Relaxed structures from a DFT study of interstitial H near the interface of SiO2 on Si(111)

They can include metastable forms and reference structures, such as a clean host or a free molecule. Learned potentials proposed many of the starting structures, and made any amorphous part.

A periodic cell (H13O170Si364, charge +1), relaxed in HSE06:
547
Lattice="11.5491 13.3358 0 -11.5491 13.3358 0 -0.2515 0.7446 30.4363" pbc="T T T"
Si -2.006 3.62 0.56
Si -2.045 16.965 0.563
Si -0.111 0.282 0.697
Si 0.018 6.891 0.737
Si 3.75 6.929 0.734
Si -5.952 10.341 0.685
Si -1.957 10.262 0.678
Si 1.85 10.262 0.734
Si 5.6 10.335 0.692
Si 7.607 13.546 0.657
Si -3.959 13.555 0.67
Si 0.021 20.242 0.732
Si 3.75 20.265 0.736
Si -1.968 23.598 0.677
Si 1.845 23.616 0.728
Si 1.949 3.454 0.752
Si -7.78 13.732 0.796
Si 3.803 13.74 0.816
Si 1.973 16.809 0.76
Si -5.888 16.938 0.837
Si 5.677 16.939 0.838
Si -3.932 6.851 0.859
Si -0.11 13.588 0.851
Si -3.94 20.195 0.853
Si -3.963 9.172 1.338
Si -0.093 2.506 1.448
Si 7.587 9.173 1.357
Si -9.704 12.521 1.448
Si -3.919 15.805 1.424
Si 7.649 15.802 1.407
Si -0.095 15.867 1.4
Si 1.894 5.721 1.489
Si -1.942 5.799 1.496
Si -0.06 9.13 1.496
Si 3.758 9.148 1.527
Si -7.801 9.153 1.516
Si -5.887 12.524 1.517
Si -2.049 12.46 1.528
Si 1.887 12.502 1.459
Si 5.683 12.518 1.525
Si 9.54 12.475 1.477
Si -1.943 19.148 1.486
Si 1.889 19.07 1.501
Si -0.062 22.476 1.495
Si -5.891 19.156 1.588
Si 5.657 19.158 1.59
Si -7.737 15.839 1.769
Si 3.825 15.848 1.783
Si -3.932 9.158 3.748
Si -0.081 2.492 3.824
Si -1.966 5.797 3.848
Si -0.077 9.135 3.847
Si 7.613 9.158 3.758
Si -9.706 12.498 3.819
Si 1.849 12.494 3.836
Si 9.544 12.481 3.832
Si -3.913 15.808 3.807
Si -0.081 15.816 3.803
Si 7.646 15.808 3.794
Si -1.969 19.136 3.841
Si -0.076 22.477 3.844
Si 1.868 5.773 3.852
Si 3.771 9.147 3.871
Si -7.777 9.15 3.862
Si -5.865 12.498 3.869
Si -2.009 12.475 3.878
Si 5.693 12.495 3.874
Si 1.869 19.112 3.86
Si -5.871 19.158 3.918
Si 5.682 19.158 3.919
Si -7.764 15.823 4.055
Si 3.793 15.826 4.067
Si -3.911 4.696 4.606
Si -2.019 8.038 4.597
Si 1.849 8.012 4.616
Si -5.838 8.061 4.629
Si 5.712 8.058 4.637
Si -7.793 11.38 4.636
Si -3.942 11.355 4.616
Si -0.07 11.364 4.62
Si 3.767 11.376 4.643
Si 7.624 11.361 4.611
Si -1.997 14.709 4.619
Si 9.555 14.703 4.617
Si -3.913 18.036 4.606
Si -0.063 18.024 4.638
Si -2.016 21.376 4.595
Si 1.848 21.354 4.615
Si -0.076 24.709 4.611
Si -0.06 4.692 4.654
Si 3.775 4.721 4.733
Si -9.728 14.698 4.668
Si -5.814 14.7 4.685
Si 1.825 14.7 4.663
Si 5.747 14.701 4.683
Si 3.777 18.061 4.737
Si -3.912 4.705 6.964
Si -0.066 4.7 7
Si -2.008 8.038 6.969
Si 1.851 8.025 6.97
Si -5.837 8.054 6.986
Si 5.709 8.053 6.992
Si -7.784 11.376 6.996
Si -3.924 11.358 6.976
Si -0.077 11.369 6.978
Si 3.767 11.375 7.001
Si 7.629 11.36 6.972
Si -9.72 14.694 7.022
Si -5.826 14.696 7.025
Si -1.997 14.706 6.981
Si 1.828 14.695 7.02
Si 5.727 14.697 7.024
Si 9.551 14.703 6.977
Si -3.913 18.042 6.964
Si -0.067 18.03 6.99
Si -2.008 21.373 6.967
Si 1.852 21.363 6.968
Si -0.08 24.707 6.969
Si 3.776 4.713 7.057
Si 3.779 18.051 7.06
Si -0.094 0.244 7.791
Si -1.997 3.592 7.756
Si 1.847 3.587 7.794
Si -3.925 6.926 7.771
Si -0.075 6.931 7.76
Si 3.781 6.943 7.78
Si 1.838 10.246 7.756
Si -5.851 10.27 7.777
Si -1.997 10.257 7.768
Si 5.703 10.271 7.776
Si -7.774 13.597 7.79
Si -3.908 13.575 7.774
Si -0.093 13.58 7.792
Si 3.778 13.599 7.787
Si 7.644 13.574 7.777
Si -5.826 16.931 7.767
Si -1.999 16.93 7.756
Si 1.848 16.924 7.791
Si 5.725 16.93 7.768
Si -3.924 20.263 7.773
Si -0.074 20.264 7.751
Si 3.783 20.282 7.778
Si -1.995 23.593 7.767
Si 1.835 23.585 7.752
Si -1.998 3.599 10.103
Si 1.85 3.591 10.138
Si -3.925 6.931 10.136
Si -0.063 6.933 10.118
Si 3.781 6.931 10.124
Si 1.83 10.24 10.108
Si -5.846 10.268 10.132
Si -1.994 10.263 10.134
Si 5.704 10.269 10.132
Si -3.917 13.576 10.124
Si -0.098 13.579 10.148
Si 7.632 13.575 10.126
Si 11.45 13.579 10.146
Si -5.818 16.93 10.109
Si -1.998 16.935 10.104
Si 1.85 16.927 10.136
Si 5.732 16.93 10.11
Si -3.926 20.267 10.137
Si -0.063 20.266 10.112
Si 3.782 20.269 10.122
Si -1.994 23.598 10.132
Si 1.829 23.577 10.104
Si -7.774 13.598 10.154
Si 3.776 13.599 10.152
Si -0.089 2.48 10.887
Si -1.985 5.826 10.884
Si 1.863 5.816 10.912
Si -0.087 9.139 10.946
Si -7.783 9.156 10.879
Si -3.916 9.161 10.915
Si 3.768 9.155 10.88
Si -9.711 12.457 10.884
Si -5.842 12.484 10.933
Si 1.839 12.457 10.883
Si 5.707 12.484 10.934
Si -7.747 15.848 10.89
Si -3.902 15.799 10.886
Si -0.088 15.817 10.886
Si 3.802 15.849 10.888
Si 7.648 15.799 10.887
Si -5.855 19.141 10.91
Si 5.694 19.141 10.91
Si -1.984 19.162 10.884
Si 1.864 19.152 10.908
Si -3.915 22.497 10.916
Si -0.087 22.473 10.942
Si -2.02 12.474 10.962
Si 9.529 12.473 10.962
Si -0.083 2.483 13.227
Si -1.968 5.831 13.23
Si 3.761 9.152 13.217
Si -9.721 12.441 13.227
Si 1.829 12.441 13.227
Si -3.887 15.795 13.232
Si -0.083 15.82 13.226
Si 7.662 15.795 13.233
Si -7.732 15.876 13.234
Si 3.817 15.876 13.233
Si -1.968 19.167 13.229
Si 3.76 22.488 13.216
Si 1.876 5.815 13.271
Si -0.101 9.13 13.322
Si -3.911 9.165 13.275
Si -5.845 12.486 13.297
Si -2.046 12.483 13.334
Si 5.703 12.486 13.298
Si 9.503 12.483 13.334
Si -5.862 19.129 13.268
Si 5.688 19.13 13.267
Si 1.876 19.151 13.268
Si -3.912 22.502 13.276
Si -0.101 22.465 13.319
Si -9.662 14.705 13.833
Si 1.887 14.705 13.832
Si -3.885 4.694 13.929
Si -5.855 8.043 13.94
Si 5.695 8.042 13.942
Si -3.885 18.03 13.929
Si -0.054 4.701 14.018
Si 1.866 8.033 14.049
Si -7.782 11.357 14.02
Si 3.767 11.356 14.021
Si -5.831 14.738 14.02
Si 5.718 14.738 14.021
Si -0.053 18.038 14.015
Si 1.865 21.369 14.046
Si -2.038 8.011 14.129
Si -0.119 11.37 14.065
Si -1.975 14.721 14.11
Si 9.574 14.72 14.112
Si -2.038 21.347 14.13
Si -0.119 24.705 14.065
Si -3.961 11.353 14.18
Si 7.588 11.354 14.182
Si -7.78 18.063 14.178
Si 3.769 18.063 14.176
Si -9.621 14.682 16.114
Si 1.929 14.682 16.113
Si -3.859 17.994 16.241
Si 7.69 17.994 16.241
Si -5.859 8.041 16.254
Si 5.691 8.04 16.257
Si -0.021 4.711 16.363
Si 1.877 8.036 16.402
Si -7.815 11.344 16.365
Si 3.735 11.342 16.366
Si -0.177 11.363 16.422
Si -5.835 14.748 16.362
Si 5.715 14.749 16.364
Si -0.021 18.049 16.361
Si 1.877 21.372 16.398
Si -0.178 24.699 16.422
Si -2.075 7.948 16.523
Si -1.944 14.744 16.5
Si 9.605 14.744 16.503
Si -2.076 21.283 16.525
Si -4.007 11.332 16.598
Si 7.542 11.333 16.6
Si -7.779 18.071 16.622
Si 3.77 18.072 16.619
Si -7.751 13.584 17.021
Si 3.798 13.583 17.02
Si 1.817 3.452 17.142
Si -4.101 6.791 17.146
Si 1.764 10.274 17.091
Si -11.477 13.625 17.057
Si 0.071 13.625 17.053
Si 1.817 16.789 17.138
Si -5.75 16.98 17.15
Si 5.798 16.981 17.15
Si 1.764 23.61 17.088
Si -1.933 3.679 17.229
Si -0.041 6.925 17.162
Si -3.937 13.642 17.162
Si 7.612 13.643 17.166
Si -1.932 17.015 17.225
Si -4.101 20.125 17.15
Si -0.04 20.263 17.163
Si 3.853 7.053 17.3
Si -5.994 10.155 17.264
Si -2.064 10.168 17.299
Si 5.556 10.154 17.267
Si 3.852 20.39 17.297
Si -2.064 23.504 17.301
H -7.808 13.62 18.499
H 3.741 13.616 18.498
O -10.995 13.798 18.634
O 0.553 13.799 18.632
O 1.528 2.999 18.719
O -4.638 6.472 18.697
O 1.648 10.306 18.723
O 1.527 16.336 18.716
O -4.64 19.802 18.701
O 1.649 23.64 18.719
O -4.115 13.86 18.786
O 7.433 13.862 18.79
O -5.414 17.216 18.757
O 6.133 17.222 18.757
O -1.819 3.913 18.867
O 4.141 7.445 18.902
O -6.301 9.849 18.877
O 5.249 9.848 18.88
O -2.012 9.966 18.947
O -1.816 17.248 18.863
O 4.138 20.783 18.899
O -2.013 23.302 18.949
Si 0.173 6.819 19.491
Si -10.343 14.973 19.538
Si 1.205 14.974 19.532
Si 0.174 20.158 19.492
Si -4.986 18.509 19.643
Si 6.562 18.516 19.64
Si -7.006 8.729 19.843
Si 4.546 8.727 19.846
H 1.217 5.838 19.865
H 1.218 19.178 19.866
O -1.284 6.271 20.038
O -1.284 19.606 20.036
O 0.612 8.28 20.101
Si 1.622 9.556 20.142
O -3.573 11.684 20.107
O 7.977 11.686 20.108
O 0.611 21.619 20.102
Si 1.62 22.897 20.142
Si -2.025 4.825 20.201
Si -3.517 13.29 20.155
Si 8.035 13.292 20.158
Si -2.023 18.16 20.196
O -2.003 13.795 20.34
O 9.547 13.799 20.342
O -8.997 14.444 20.258
O 2.552 14.445 20.253
O -3.617 4.916 20.45
Si -2.649 10.388 20.369
O -3.614 18.247 20.45
Si -2.647 23.727 20.372
O 3.149 9.193 20.514
O 3.148 22.531 20.513
O 0.139 1.907 20.714
O 0.14 15.241 20.711
O -6.228 18.704 20.678
O 5.318 18.719 20.67
O -3.559 9.246 21.047
O -3.559 22.585 21.049
O -6.012 8.493 21.125
O 5.539 8.493 21.129
O 1.123 10.636 21.226
O 1.121 23.98 21.219
O -1.492 10.72 21.425
O -4.344 13.828 21.397
O 7.209 13.83 21.402
Si -0.898 14.229 21.422
Si 10.65 14.232 21.429
O -1.49 24.058 21.425
O -1.42 4.158 21.521
O 4.774 14.738 21.544
O -1.415 17.49 21.515
O -6.78 14.736 21.552
Si -8.378 14.81 21.694
Si 3.178 14.813 21.684
O -0.144 12.898 21.929
O -0.145 26.237 21.932
Si -4.832 9.154 22.04
Si 6.72 9.154 22.044
Si -0.114 11.287 22.007
Si -0.112 24.626 22.012
O -8.83 16.304 22.134
O 2.723 16.304 22.13
Si -6.35 18.837 22.285
Si 5.196 18.849 22.278
Si -5.514 14.219 22.391
Si 6.036 14.22 22.392
O 1.41 6.822 22.578
O -5.24 10.614 22.609
O 6.311 10.61 22.62
O -1.513 15.109 22.643
O 10.033 15.115 22.645
O 1.4 20.163 22.587
O -4.904 6.086 22.681
O -4.899 19.409 22.685
O 3.956 6.437 22.77
O -8.901 13.784 22.84
O 2.656 13.786 22.833
O 3.951 19.779 22.768
Si -1.115 3.345 22.866
H 0.609 7.199 22.941
Si -1.111 16.676 22.856
H 0.62 20.579 22.953
O -6.425 17.436 23.088
O 5.124 17.441 23.068
O 0.424 3.447 23.244
O 0.427 16.775 23.243
O -5.955 12.974 23.288
O 5.585 12.974 23.281
O -4.429 8.398 23.436
O -4.946 15.336 23.394
O 6.594 15.338 23.398
O -4.425 21.724 23.435
Si 1.987 3.394 23.52
O 0.008 10.851 23.547
Si 1.991 16.735 23.513
O 0.013 24.176 23.544
Si 2.561 6.341 23.609
Si 2.558 19.685 23.611
Si -5.51 11.56 23.88
Si 6.043 11.567 23.885
Si -4.512 6.89 24.007
Si -4.51 20.219 24.008
O -1.862 4.005 24.122
O 2.45 4.81 24.076
Si 5.992 16.617 24.146
O -1.857 17.331 24.117
O 2.448 18.15 24.071
Si -5.554 16.603 24.157
Si -9.281 14.045 24.399
Si 2.28 14.051 24.387
O -3.119 6.324 24.636
O -3.117 19.648 24.639
O -10.796 13.6 24.671
O 0.754 13.618 24.66
O -9.205 15.634 24.652
O 2.342 15.637 24.651
O -6.731 11.055 24.799
O 4.817 11.061 24.802
O -4.322 17.381 24.824
O 7.22 17.399 24.813
O -4.219 11.742 24.863
O 7.327 11.759 24.866
H -1.704 13.119 24.864
H 9.857 13.106 24.885
O 2.366 7.151 25.01
Si 0.72 10.579 24.954
O 2.295 10.885 24.956
O 2.367 20.488 25.015
Si 0.715 23.919 24.96
O 2.296 24.21 24.956
Si -2.903 4.757 25.065
Si -2.899 18.082 25.058
O -5.736 19.963 25.057
O 5.814 19.969 25.059
O 0.576 9.025 25.301
O -8.244 13.248 25.345
O 0.572 22.359 25.298
O 3.296 13.253 25.351
O -6.516 16.178 25.383
O 5.018 16.212 25.368
Si -8.007 11.666 25.578
Si 3.546 11.67 25.583
Si -0.437 13.056 25.582
Si -0.437 26.403 25.63
O 0.002 11.557 26.031
O 0.005 24.887 26.04
Si 1.468 7.936 26.093
Si 1.459 21.274 26.094
Si -4.032 11.955 26.456
Si 7.531 11.986 26.458
O -2.457 4.645 26.616
O -2.426 17.953 26.608
Si -5.814 19.613 26.639
Si 5.73 19.635 26.643
O 7.505 13.551 26.85
O -2.618 11.303 26.919
O 8.93 11.308 26.911
O -4.065 13.518 26.864
O -0.573 13.961 26.931
Si -6.461 16.598 26.939
Si 5.091 16.61 26.929
O 0.336 7.142 26.963
O 10.97 13.969 26.951
O -5.758 18.053 27.038
O 5.781 18.073 27.048
O 0.333 20.466 26.96
O -4.536 7.094 27.181
O 2.464 8.589 27.191
O -7.786 11.457 27.171
O 3.757 11.461 27.176
O -4.505 20.359 27.173
O 2.448 21.927 27.2
O 4.367 6.814 27.269
O -5.189 11.21 27.261
O 6.357 11.266 27.27
O 4.35 20.157 27.261
O 3.621 16.633 27.588
O -7.912 16.656 27.613
O 5.923 15.492 27.727
O -0.612 3.151 27.806
O -0.912 9.393 27.822
O -5.618 15.489 27.751
O -3.035 15.7 27.783
O 8.49 15.748 27.825
O -0.926 22.709 27.797
Si -2.123 3.71 27.896
O -9.979 15.113 27.937
O -0.628 16.473 27.922
Si -2.163 17.037 27.906
Si -0.027 1.66 28.048
Si 3.757 8.089 28.023
O 4.878 9.241 28.03
Si -6.548 10.836 28.009
Si 5.009 10.845 28.005
Si -4.257 14.679 27.967
Si 7.299 14.698 27.967
Si -0.018 15.003 27.987
Si 3.736 21.419 28.033
O -2.092 7.077 28.066
Si -0.647 7.795 28.076
O -6.695 9.236 28.072
Si -2.226 10.294 28.117
O 1.558 15.084 28.06
O -2.081 20.384 28.103
Si -0.645 21.125 28.077
Si -2.243 23.612 28.093
Si -3.58 7.651 28.318
Si -3.576 20.967 28.303
O -3.48 22.575 28.252
O -3.455 9.267 28.353
Si -8.86 15.973 28.713
Si 2.728 15.989 28.747
H -1.024 13.375 29.215
O -2.317 4.436 29.337
O -2.396 17.752 29.336
O -0.557 14.199 29.441
O -0.456 1.082 29.493
O -0.011 7.607 29.54
O 3.381 7.689 29.529
O -2.017 11.2 29.458
O -6.473 11.38 29.518
O 5.058 11.358 29.526
O -4.196 14.082 29.465
O 7.295 14.083 29.457
O 0.007 20.95 29.538
O 3.362 20.993 29.534
O -2.079 24.432 29.47
O 1.991 3.815 29.598
O -8.037 14.915 29.635
O 2.026 17.179 29.602
O -4.254 7.208 29.697
H 1.607 10.993 29.677
O 3.551 14.93 29.653
O -4.265 20.565 29.689
H 1.606 24.322 29.673
H -6.284 17.689 29.793
H 5.251 17.691 29.796
